Relaxed structures: Pnma Cr3C2(100) on P63/mmc Al5C3N(0001)

2 cells of Cr3C2(100) on 7 of Al5C3N(0001), with [010] along [1-100]; the film is strained by +3.1% and +2.1% in the plane and −2.0% along its normal. The learned potential PET-MAD placed the film on the substrate, for up to three pairs of terminations. DFT then relaxed up to 6 Å on each side of the interface, with the rest of the substrate held and the rest of the film rigid, and the same atoms of each slab alone.

The interface (70 Al, 74 C, 48 Cr and 14 N atoms), relaxed in r2SCAN+rVV10:
206
Lattice="0 5.7543 0 -11.6279 -2.8772 0 0 0 44.8" pbc="T T F"
N -9.965 -0.003 7.265
N -6.642 -0.003 7.265
N -3.32 -0.003 7.265
N -11.626 2.874 7.265
N -8.303 2.874 7.265
N -4.981 2.874 7.265
N -1.659 2.874 7.265
Al -9.965 -1.921 7.404
Al -11.627 0.956 7.404
Al -8.304 0.956 7.404
Al -4.982 0.956 7.404
Al -1.66 0.956 7.404
Al -6.643 3.833 7.404
Al -3.321 3.833 7.404
Al -9.965 -0.004 9.295
Al -6.643 -0.004 9.295
Al -3.321 -0.004 9.295
Al -11.627 2.873 9.295
Al -8.304 2.873 9.295
Al -4.982 2.873 9.295
Al -1.66 2.873 9.295
C -9.965 -1.922 9.615
C -11.626 0.955 9.615
C -8.303 0.955 9.615
C -4.981 0.955 9.615
C -1.659 0.955 9.615
C -6.642 3.832 9.615
C -3.32 3.832 9.615
Al -9.966 -1.918 11.527
Al -8.305 0.959 11.527
Al -4.983 0.959 11.527
Al -1.661 0.959 11.527
Al -6.644 3.836 11.527
Al -3.322 3.836 11.527
Al 0 3.836 11.527
C -9.967 0 12.517
C -6.644 0 12.517
C -3.322 0 12.517
C 0 0 12.517
C -8.306 2.877 12.517
C -4.983 2.877 12.517
C -1.661 2.877 12.517
Al -8.306 -0.959 13.508
Al -4.983 -0.959 13.508
Al -9.967 1.918 13.508
Al -6.644 1.918 13.508
Al -3.322 1.918 13.508
Al 0 1.918 13.508
Al -1.661 4.795 13.508
C -8.306 -0.959 15.424
C -4.983 -0.959 15.424
C -9.967 1.918 15.424
C -6.644 1.918 15.424
C -3.322 1.918 15.424
C 0 1.918 15.424
C -1.661 4.795 15.424
Al -9.967 0 15.716
Al -6.644 0 15.716
Al -3.322 0 15.716
Al 0 0 15.716
Al -8.306 2.877 15.716
Al -4.983 2.877 15.716
Al -1.661 2.877 15.716
Al -8.306 -0.959 17.706
Al -4.983 -0.959 17.706
N -9.967 0 17.706
N -6.644 0 17.706
N -3.322 0 17.706
N 0 0 17.706
Al -9.967 1.918 17.706
Al -6.644 1.918 17.706
Al -3.322 1.918 17.706
Al 0 1.918 17.706
N -8.306 2.877 17.706
N -4.983 2.877 17.706
N -1.661 2.877 17.706
Al -1.661 4.795 17.706
Al -9.967 0 19.697
Al -6.644 0 19.697
Al -3.322 0 19.697
Al 0 0 19.697
Al -8.306 2.877 19.697
Al -4.983 2.877 19.697
Al -1.661 2.877 19.697
C -8.306 -0.959 19.988
C -4.983 -0.959 19.988
C -9.967 1.918 19.988
C -6.644 1.918 19.988
C -3.322 1.918 19.988
C 0 1.918 19.988
C -1.661 4.795 19.988
Al -11.61 -0.987 21.911
Al -8.28 -0.99 21.916
Al -4.996 -0.92 21.904
Al -9.973 1.924 21.911
Al -6.595 1.932 21.91
Al -3.344 1.915 21.903
Al -1.692 4.802 21.886
C -1.68 2.873 22.842
C -6.624 -0.001 22.909
C -3.33 0.029 22.898
C -11.608 2.878 22.899
C -8.275 2.875 22.914
C -4.986 2.873 22.886
C -9.973 -0.039 22.967
Al -8.262 0.965 23.839
Al -3.348 3.86 23.843
Al -0.127 3.852 23.819
Al -1.685 0.968 23.889
Al -9.858 -1.989 23.958
Al -4.987 0.959 24.017
Al -6.539 3.85 23.953
Al -10.086 0.078 25.723
C -8.377 0.949 25.744
C -3.365 3.896 25.708
C -0.13 3.863 25.714
C -1.592 0.991 25.801
C -6.478 3.867 25.878
C -9.787 -1.907 26.014
C -5.04 0.961 25.973
Al -11.528 2.867 25.996
Al -1.8 2.933 26.124
Al -6.758 -0.017 26.202
Al -8.018 2.801 26.226
Al -4.84 2.858 26.253
Al -3.352 -0.042 26.405
Cr -1.274 1.029 27.749
Cr -9.417 -0.479 27.923
Cr -9.702 2.675 27.949
Cr -0.299 4.004 27.869
Cr -6.163 3.981 28.185
Cr -5.824 1.1 28.274
C -7.597 2.584 28.313
C -7.439 -0.258 28.432
Cr -2.582 2.591 28.798
C -4.603 -0.303 28.856
Cr -2.57 -0.309 28.877
C -4.663 2.625 28.861
C -10.222 1.063 29.062
C -10.252 -1.75 29.196
Cr -8.251 1.184 29.486
Cr -8.24 -1.779 29.595
Cr -0.04 2.527 29.595
Cr -0.084 5.499 29.618
C -1.558 3.997 29.695
C -1.678 1.151 29.839
Cr -4.17 4.026 30.139
Cr -4.097 1.161 30.22
Cr -6.243 -0.304 30.325
Cr -6.216 2.58 30.331
C -8.611 2.567 31.048
C -8.608 -0.297 31.068
Cr -10.139 1.115 31.113
Cr -10.141 -1.733 31.168
Cr -1.871 2.577 31.345
Cr -1.866 -0.293 31.379
C -11.474 -0.296 31.659
C -5.681 1.139 31.704
C -11.46 2.569 31.666
C -5.68 4.019 31.702
Cr -7.71 -1.741 32.096
Cr -7.71 1.136 32.067
Cr -4.326 -0.302 32.262
Cr -4.323 2.587 32.261
C -2.782 1.142 32.398
C -2.783 4.018 32.37
Cr -0.405 1.141 32.955
Cr -0.405 4.019 32.955
Cr -9.721 -0.297 33.114
Cr -9.721 2.58 33.114
C -7.447 -0.299 33.645
C -7.447 2.579 33.645
Cr -5.871 1.14 33.711
Cr -5.871 4.017 33.711
Cr -2.451 -0.299 33.97
Cr -2.451 2.578 33.97
C -4.508 -0.3 34.274
C -4.508 2.577 34.274
C -10.264 -1.738 34.489
C -10.264 1.139 34.489
Cr -8.255 -1.739 34.769
Cr -8.255 1.139 34.769
Cr -0.017 2.578 34.949
Cr -0.017 5.455 34.949
C -1.545 1.139 35.015
C -1.545 4.016 35.015
Cr -3.896 1.136 35.616
Cr -3.896 4.014 35.616
Cr -6.103 -0.298 35.741
Cr -6.103 2.58 35.741
Cr -10.195 -1.741 36.498
C -8.569 -0.298 36.464
Cr -10.195 1.136 36.498
C -8.569 2.58 36.464
Cr -1.857 -0.303 36.61
Cr -1.857 2.574 36.61
C -11.502 -0.297 36.866
C -11.502 2.58 36.866
C -5.566 1.137 37.006
C -5.566 4.015 37.006
Cr -7.536 -1.735 37.14
Cr -7.536 1.142 37.14
C -2.877 1.136 37.445
C -2.877 4.013 37.445
Cr -4.262 -0.3 37.587
Cr -4.262 2.577 37.587

The strained slab of Pnma Cr3C2(100) alone (32 C and 48 Cr atoms), relaxed in r2SCAN+rVV10:
80
Lattice="0 5.7543 0 -11.6279 -2.8772 0 0 0 23.04" pbc="T T F"
Cr -0.381 1.13 6.711
Cr -0.382 4.008 6.711
Cr -9.651 -0.309 6.763
Cr -9.649 2.568 6.763
C -7.354 -0.306 7.249
Cr -5.903 1.134 7.182
C -7.355 2.571 7.248
Cr -5.903 4.01 7.182
Cr -2.522 -0.309 7.502
Cr -2.522 2.57 7.502
C -4.549 -0.306 7.728
C -4.549 2.571 7.728
C -10.267 -1.747 7.91
C -10.267 1.13 7.91
Cr -8.258 -1.745 8.232
Cr -8.258 1.131 8.231
Cr -0.073 2.569 8.401
Cr -0.073 5.446 8.401
C -1.702 1.131 8.485
C -1.702 4.008 8.486
Cr -4.001 1.132 9.008
Cr -4.002 4.009 9.008
Cr -6.165 -0.307 9.141
Cr -6.166 2.57 9.141
C -8.564 -0.308 9.836
C -8.564 2.57 9.836
Cr -10.087 -1.747 9.941
Cr -10.087 1.13 9.941
Cr -1.849 -0.308 10.131
Cr -1.849 2.57 10.131
C -11.434 -0.308 10.462
C -5.621 1.131 10.497
C -11.434 2.57 10.462
C -5.621 4.008 10.497
Cr -7.664 -1.745 10.846
Cr -7.664 1.131 10.846
Cr -4.278 -0.307 11.06
Cr -4.278 2.569 11.06
C -2.729 1.131 11.176
C -2.729 4.008 11.176
Cr -0.373 1.132 11.746
Cr -0.373 4.009 11.746
Cr -9.689 -0.306 11.905
Cr -9.689 2.571 11.905
C -7.415 -0.308 12.436
C -7.415 2.569 12.436
Cr -5.839 1.131 12.501
Cr -5.839 4.008 12.501
Cr -2.419 -0.308 12.76
Cr -2.419 2.569 12.76
C -4.476 -0.309 13.065
C -4.476 2.568 13.065
C -10.232 -1.748 13.279
C -10.232 1.13 13.279
Cr -8.223 -1.748 13.56
Cr -8.223 1.129 13.56
Cr -11.613 -0.308 13.739
Cr -11.613 2.569 13.739
C -1.513 1.129 13.805
C -1.513 4.007 13.805
Cr -3.864 1.127 14.406
Cr -3.864 4.004 14.406
Cr -6.071 -0.307 14.532
Cr -6.071 2.57 14.532
Cr -10.163 -1.75 15.288
C -8.537 -0.307 15.255
Cr -10.163 1.127 15.288
C -8.537 2.57 15.255
Cr -1.825 -0.313 15.4
Cr -1.825 2.564 15.4
C -11.47 -0.306 15.656
C -11.47 2.571 15.656
C -5.534 1.128 15.796
C -5.534 4.005 15.796
Cr -7.504 -1.745 15.93
Cr -7.504 1.132 15.93
C -2.845 1.127 16.235
C -2.845 4.004 16.235
Cr -4.23 -0.31 16.377
Cr -4.23 2.568 16.377

The interface (70 Al, 74 C, 48 Cr and 14 N atoms), relaxed in r2SCAN+rVV10:
206
Lattice="0 5.7543 0 -11.6279 -2.8772 0 0 0 44.8" pbc="T T F"
N -9.965 -0.003 7.259
N -6.642 -0.003 7.259
N -3.32 -0.003 7.259
N -11.626 2.874 7.259
N -8.303 2.874 7.259
N -4.981 2.874 7.259
N -1.659 2.874 7.259
Al -9.965 -1.921 7.399
Al -11.627 0.956 7.399
Al -8.304 0.956 7.399
Al -4.982 0.956 7.399
Al -1.66 0.956 7.399
Al -6.643 3.833 7.399
Al -3.321 3.833 7.399
Al -9.965 -0.004 9.29
Al -6.643 -0.004 9.29
Al -3.321 -0.004 9.29
Al -11.627 2.873 9.29
Al -8.304 2.873 9.29
Al -4.982 2.873 9.29
Al -1.66 2.873 9.29
C -9.965 -1.922 9.61
C -11.626 0.955 9.61
C -8.303 0.955 9.61
C -4.981 0.955 9.61
C -1.659 0.955 9.61
C -6.642 3.832 9.61
C -3.32 3.832 9.61
Al -9.966 -1.918 11.521
Al -8.305 0.959 11.521
Al -4.983 0.959 11.521
Al -1.661 0.959 11.521
Al -6.644 3.836 11.521
Al -3.322 3.836 11.521
Al 0 3.836 11.521
C -9.967 0 12.511
C -6.644 0 12.511
C -3.322 0 12.511
C 0 0 12.511
C -8.306 2.877 12.511
C -4.983 2.877 12.511
C -1.661 2.877 12.511
Al -8.306 -0.959 13.503
Al -4.983 -0.959 13.503
Al -9.967 1.918 13.503
Al -6.644 1.918 13.503
Al -3.322 1.918 13.503
Al 0 1.918 13.503
Al -1.661 4.795 13.503
C -8.306 -0.959 15.418
C -4.983 -0.959 15.418
C -9.967 1.918 15.418
C -6.644 1.918 15.418
C -3.322 1.918 15.418
C 0 1.918 15.418
C -1.661 4.795 15.418
Al -9.967 0 15.71
Al -6.644 0 15.71
Al -3.322 0 15.71
Al 0 0 15.71
Al -8.306 2.877 15.71
Al -4.983 2.877 15.71
Al -1.661 2.877 15.71
Al -8.306 -0.959 17.701
Al -4.983 -0.959 17.701
N -9.967 0 17.701
N -6.644 0 17.701
N -3.322 0 17.701
N 0 0 17.701
Al -9.967 1.918 17.701
Al -6.644 1.918 17.701
Al -3.322 1.918 17.701
Al 0 1.918 17.701
N -8.306 2.877 17.701
N -4.983 2.877 17.701
N -1.661 2.877 17.701
Al -1.661 4.795 17.701
Al -9.967 0 19.691
Al -6.644 0 19.691
Al -3.322 0 19.691
Al 0 0 19.691
Al -8.306 2.877 19.691
Al -4.983 2.877 19.691
Al -1.661 2.877 19.691
C -8.306 -0.959 19.983
C -4.983 -0.959 19.983
C -9.967 1.918 19.983
C -6.644 1.918 19.983
C -3.322 1.918 19.983
C 0 1.918 19.983
C -1.661 4.795 19.983
Al -11.604 -0.984 21.902
Al -5.001 -0.985 21.879
Al -8.329 -0.915 21.905
Al -9.965 1.929 21.921
Al -6.652 1.94 21.913
Al -3.313 1.894 21.893
Al -1.641 4.779 21.887
C -9.961 0.005 22.922
C -6.662 0.031 22.904
C -3.314 -0.007 22.859
C -1.675 2.848 22.879
C -11.599 2.856 22.911
C -8.3 2.902 22.922
C -5 2.873 22.882
Al -3.33 3.856 23.8
Al -4.978 0.865 23.852
Al -1.603 0.902 23.881
Al -0.036 3.753 23.892
Al -6.714 3.94 23.894
Al -9.883 -1.897 23.967
Al -8.314 1.029 24.002
Al -5.053 2.816 25.662
C -3.445 3.822 25.695
C -1.527 0.817 25.787
C -4.92 0.921 25.785
C -0.112 3.661 25.793
C -6.575 3.934 25.823
C -9.844 -1.938 25.912
C -8.322 1.023 25.963
Al -11.457 2.727 26.038
Al -3.191 -0.072 26.125
Al -1.883 2.738 26.085
Al -9.988 -0.018 26.165
Al -6.67 0.042 26.405
Al -8.15 2.941 26.385
Cr -4.668 4.218 27.599
Cr -4.709 1.391 27.764
Cr -0.475 3.395 27.894
Cr -1.24 0.445 27.988
C -2.207 4.362 28.186
Cr -9.494 -1.448 28.317
Cr -9.389 1.413 28.32
C -2.779 1.509 28.286
C -5.698 -0.044 28.554
C -8.251 2.913 28.618
C -11.536 -1.157 28.74
C -5.499 2.888 28.706
C -11.235 1.779 28.819
Cr -3.45 -0.159 29.113
Cr -6.97 -1.412 29.166
Cr -6.913 1.496 29.177
Cr -3.463 3.058 29.172
C -8.579 0.007 29.334
Cr -10.839 -2.579 29.963
Cr -10.718 0.145 29.997
Cr -1.354 4.469 30.048
Cr -1.482 1.623 30.056
Cr -5.382 0.124 30.665
Cr -5.393 2.955 30.701
C -3.893 4.423 30.719
C -3.877 1.551 30.78
Cr -8.749 -1.226 31.008
Cr -8.745 1.515 30.962
C -6.742 -1.335 31.194
C -6.759 1.544 31.189
C -0.895 0.178 31.35
C -0.872 3.033 31.36
Cr -2.941 0.11 31.714
Cr -2.941 3.022 31.732
Cr -11.17 -1.291 31.94
Cr -11.162 1.606 31.932
C -9.603 3.014 31.901
C -9.607 0.156 32.037
Cr -7.245 0.134 32.596
Cr -7.245 3.012 32.596
Cr -4.965 1.566 32.711
Cr -4.965 4.444 32.711
C -2.655 1.57 33.286
C -2.655 4.447 33.286
Cr -1.075 0.133 33.351
Cr -1.075 3.01 33.351
Cr -9.296 -1.308 33.577
Cr -9.296 1.569 33.577
C -11.352 -1.306 33.905
C -11.352 1.571 33.905
C -5.462 0.129 34.133
C -5.462 3.006 34.133
Cr -3.457 0.129 34.392
Cr -3.457 3.006 34.392
Cr -6.838 -1.308 34.597
C -8.345 0.13 34.58
Cr -6.838 1.569 34.597
C -8.345 3.007 34.58
Cr -10.773 0.13 35.273
Cr -10.773 3.008 35.273
Cr -1.313 1.57 35.38
Cr -1.313 4.447 35.38
Cr -8.774 -1.311 36.129
Cr -5.377 0.131 36.144
Cr -8.774 1.566 36.129
C -3.888 1.571 36.14
Cr -5.377 3.008 36.144
C -3.888 4.448 36.14
C -6.763 -1.308 36.71
Cr -2.777 0.133 36.736
C -0.778 0.128 36.651
C -6.763 1.57 36.71
Cr -2.777 3.01 36.736
C -0.778 3.005 36.651
Cr -11.117 -1.31 37.219
C -9.641 0.127 37.178
Cr -11.117 1.567 37.219
C -9.641 3.004 37.178
Cr -7.701 0.131 37.628
Cr -7.701 3.009 37.628

The strained slab of Pnma Cr3C2(100) alone (32 C and 48 Cr atoms), relaxed in r2SCAN+rVV10:
80
Lattice="0 5.7543 0 -11.6279 -2.8772 0 0 0 23.04" pbc="T T F"
Cr -4.562 1.657 6.566
Cr -4.562 4.583 6.565
Cr -1.204 3.121 6.937
Cr -1.171 0.243 6.951
C -2.656 1.683 7.028
C -2.656 4.557 7.027
C -8.133 3.12 7.193
Cr -9.461 -1.332 7.432
Cr -9.46 1.818 7.431
C -11.522 -1.194 7.515
C -5.604 0.243 7.484
C -11.521 1.681 7.514
C -5.475 3.12 7.511
Cr -6.944 -1.202 7.994
Cr -6.945 1.688 7.994
Cr -3.544 0.243 8.109
Cr -3.509 3.12 8.139
C -8.588 0.243 8.193
Cr -10.878 -2.634 8.794
Cr -10.936 0.243 8.76
Cr -1.499 1.67 8.893
Cr -1.498 4.571 8.893
Cr -5.462 0.243 9.606
C -3.963 1.684 9.634
Cr -5.508 3.12 9.557
C -3.963 4.556 9.634
Cr -8.839 -1.099 9.839
Cr -8.839 1.586 9.839
C -6.841 -1.196 10.043
C -6.841 1.683 10.043
C -0.958 0.243 10.243
C -0.942 3.12 10.225
Cr -3.006 0.242 10.629
Cr -3.004 3.12 10.627
Cr -11.237 -1.193 10.791
Cr -11.237 1.68 10.791
C -9.643 3.121 10.781
C -9.7 0.243 10.903
Cr -7.305 0.246 11.468
Cr -7.305 3.123 11.468
Cr -5.024 -1.199 11.583
Cr -5.024 1.678 11.583
Cr -1.135 0.244 12.223
C -2.715 1.681 12.158
Cr -1.135 3.121 12.223
C -2.715 4.559 12.158
Cr -9.355 -1.196 12.449
Cr -9.355 1.681 12.449
C -11.412 -1.195 12.776
C -11.412 1.682 12.776
C -5.522 0.241 13.005
C -5.522 3.118 13.005
Cr -3.517 0.24 13.263
Cr -3.517 3.117 13.263
Cr -6.897 -1.196 13.469
C -8.405 0.241 13.452
Cr -6.897 1.681 13.469
C -8.405 3.118 13.452
Cr -10.833 -2.635 14.145
Cr -10.833 0.242 14.145
Cr -1.373 1.681 14.252
Cr -1.373 4.558 14.252
Cr -8.833 -1.199 15.001
Cr -5.436 0.242 15.016
Cr -8.833 1.678 15.001
C -3.948 1.682 15.011
Cr -5.436 3.119 15.016
C -3.948 4.559 15.011
C -0.838 0.24 15.523
C -0.838 3.117 15.523
C -6.823 -1.196 15.582
Cr -2.837 0.244 15.607
C -6.823 1.681 15.582
Cr -2.837 3.122 15.607
C -9.701 0.238 16.049
C -9.701 3.115 16.049
Cr -11.176 -1.198 16.091
Cr -11.176 1.679 16.091
Cr -7.761 0.243 16.5
Cr -7.761 3.12 16.5

The interface (70 Al, 74 C, 48 Cr and 14 N atoms), relaxed in r2SCAN+rVV10:
206
Lattice="0 5.7543 0 -11.6279 -2.8772 0 0 0 44.8" pbc="T T F"
Al -9.967 -0.001 7.184
Al -6.645 -0.001 7.184
Al -3.323 -0.001 7.184
Al -8.306 2.876 7.184
Al -4.984 2.876 7.184
Al -1.662 2.876 7.184
Al -0.001 5.753 7.184
C -8.306 -0.96 7.427
C -4.984 -0.96 7.427
C -9.967 1.917 7.427
C -6.645 1.917 7.427
C -3.323 1.917 7.427
C -0.001 1.917 7.427
C -1.662 4.794 7.427
Al -11.624 -0.961 9.368
Al -8.302 -0.961 9.368
Al -4.98 -0.961 9.368
Al -9.963 1.916 9.368
Al -6.641 1.916 9.368
Al -3.319 1.916 9.368
Al -1.658 4.793 9.368
C -9.966 -0.002 10.375
C -6.644 -0.002 10.375
C -3.321 -0.002 10.375
C -8.305 2.875 10.375
C -4.983 2.875 10.375
C -1.66 2.875 10.375
C 0.001 5.753 10.375
Al -9.966 -1.92 11.36
Al -8.305 0.958 11.36
Al -4.983 0.958 11.36
Al -1.661 0.958 11.36
Al -6.644 3.835 11.36
Al -3.322 3.835 11.36
Al 0 3.835 11.36
C -9.967 -1.918 13.274
C -8.306 0.959 13.274
C -4.983 0.959 13.274
C -1.661 0.959 13.274
C -6.644 3.836 13.274
C -3.322 3.836 13.274
C 0 3.836 13.274
Al -9.967 0 13.566
Al -6.644 0 13.566
Al -3.322 0 13.566
Al 0 0 13.566
Al -8.306 2.877 13.566
Al -4.983 2.877 13.566
Al -1.661 2.877 13.566
Al -9.967 -1.918 15.556
N -9.967 0 15.556
N -6.644 0 15.556
N -3.322 0 15.556
N 0 0 15.556
Al -8.306 0.959 15.556
Al -4.983 0.959 15.556
Al -1.661 0.959 15.556
N -8.306 2.877 15.556
N -4.983 2.877 15.556
N -1.661 2.877 15.556
Al -6.644 3.836 15.556
Al -3.322 3.836 15.556
Al 0 3.836 15.556
Al -9.967 0 17.546
Al -6.644 0 17.546
Al -3.322 0 17.546
Al 0 0 17.546
Al -8.306 2.877 17.546
Al -4.983 2.877 17.546
Al -1.661 2.877 17.546
C -9.967 -1.918 17.838
C -8.306 0.959 17.838
C -4.983 0.959 17.838
C -1.661 0.959 17.838
C -6.644 3.836 17.838
C -3.322 3.836 17.838
C 0 3.836 17.838
Al -9.967 -1.918 19.754
Al -8.306 0.959 19.754
Al -4.983 0.959 19.754
Al -1.661 0.959 19.754
Al -6.644 3.836 19.754
Al -3.322 3.836 19.754
Al 0 3.836 19.754
C -9.967 0 20.745
C -6.644 0 20.745
C -3.322 0 20.745
C 0 0 20.745
C -8.306 2.877 20.745
C -4.983 2.877 20.745
C -1.661 2.877 20.745
Al -4.997 -0.966 21.678
Al -9.969 1.94 21.692
Al -11.607 -0.964 21.764
Al -8.283 -0.972 21.753
Al -6.652 1.915 21.776
Al -3.348 1.914 21.752
Al -1.662 4.796 21.77
C -5.003 -0.973 23.537
C -9.981 1.96 23.569
C -11.603 -0.955 23.72
C -8.283 -0.972 23.669
C -6.666 1.917 23.71
C -3.352 1.899 23.684
C -1.666 4.781 23.728
Al -9.891 0.096 23.944
Al -3.406 -0.06 23.971
Al -6.591 -0.027 24.004
Al -11.598 2.841 24.03
Al -1.684 2.845 23.974
Al -8.354 2.861 23.989
Al -5.015 2.94 23.996
Al -11.47 -0.871 25.749
Al -8.285 -0.955 25.831
Al -3.405 1.833 25.8
N -3.41 -0.037 25.932
N -9.86 0.078 25.893
Al -6.659 1.898 25.887
Al -1.742 4.794 25.885
N -6.673 0.009 26.011
N -5.011 2.856 26.022
N -1.704 2.802 26.09
N -8.291 2.908 26.111
N -0.016 0.032 26.163
Al -5.062 -0.977 26.441
Al -9.928 1.907 26.381
Cr -0.877 1.551 27.876
Cr -3.105 0.116 27.994
Cr -2.914 3.115 27.953
Cr -0.437 4.689 28.06
Cr -8.363 0.225 28.396
C -9.956 1.708 28.427
Cr -8.345 3.124 28.351
C -9.748 -1.2 28.618
Cr -4.988 1.722 28.789
C -7.038 -1.182 29.041
Cr -5.021 -1.19 28.966
C -7.049 1.687 29.02
C -1.129 3.09 29.148
C -1.203 0.213 29.256
Cr -10.737 -2.567 29.548
Cr -10.755 0.21 29.498
Cr -2.59 1.686 29.737
Cr -2.545 4.511 29.745
C -4.137 3.1 29.846
C -4.179 0.295 29.861
Cr -6.499 0.283 30.303
Cr -6.524 3.114 30.306
Cr -8.627 -1.174 30.434
Cr -8.7 1.676 30.399
C -11.111 -1.193 31.11
C -11.044 1.678 31.099
Cr -0.974 0.227 31.233
Cr -0.966 3.116 31.206
Cr -4.357 1.673 31.458
Cr -4.347 4.56 31.47
C -8.139 0.258 31.787
C -2.309 1.68 31.77
C -8.143 3.114 31.787
C -2.299 4.554 31.779
Cr -10.181 0.229 32.126
Cr -10.175 3.131 32.124
Cr -6.795 -1.193 32.358
Cr -6.801 1.689 32.359
C -5.258 0.239 32.489
C -5.26 3.126 32.48
Cr -2.889 0.243 33.043
Cr -2.889 3.12 33.043
Cr -0.577 1.682 33.202
Cr -0.577 4.559 33.202
C -9.93 -1.197 33.733
C -9.93 1.68 33.733
Cr -8.355 0.242 33.799
Cr -8.355 3.119 33.799
Cr -4.935 -1.197 34.058
Cr -4.935 1.68 34.058
C -6.992 -1.198 34.362
C -6.992 1.679 34.362
C -1.12 0.241 34.577
C -1.12 3.118 34.577
Cr -10.739 -2.637 34.857
Cr -10.739 0.24 34.857
Cr -2.501 1.68 35.037
Cr -2.501 4.557 35.037
C -4.029 0.24 35.103
C -4.029 3.118 35.103
Cr -6.38 0.238 35.704
Cr -6.38 3.115 35.704
Cr -8.587 -1.196 35.829
Cr -8.587 1.681 35.829
C -11.053 -1.196 36.552
Cr -1.051 0.238 36.586
C -11.053 1.681 36.552
Cr -1.051 3.115 36.586
Cr -4.341 1.675 36.698
Cr -4.341 4.553 36.698
C -2.358 1.682 36.954
C -2.358 4.559 36.954
C -8.05 0.239 37.094
C -8.05 3.116 37.094
Cr -10.02 0.244 37.228
Cr -10.02 3.121 37.228
C -5.361 0.238 37.533
C -5.361 3.115 37.533
Cr -6.746 -1.199 37.675
Cr -6.746 1.679 37.675
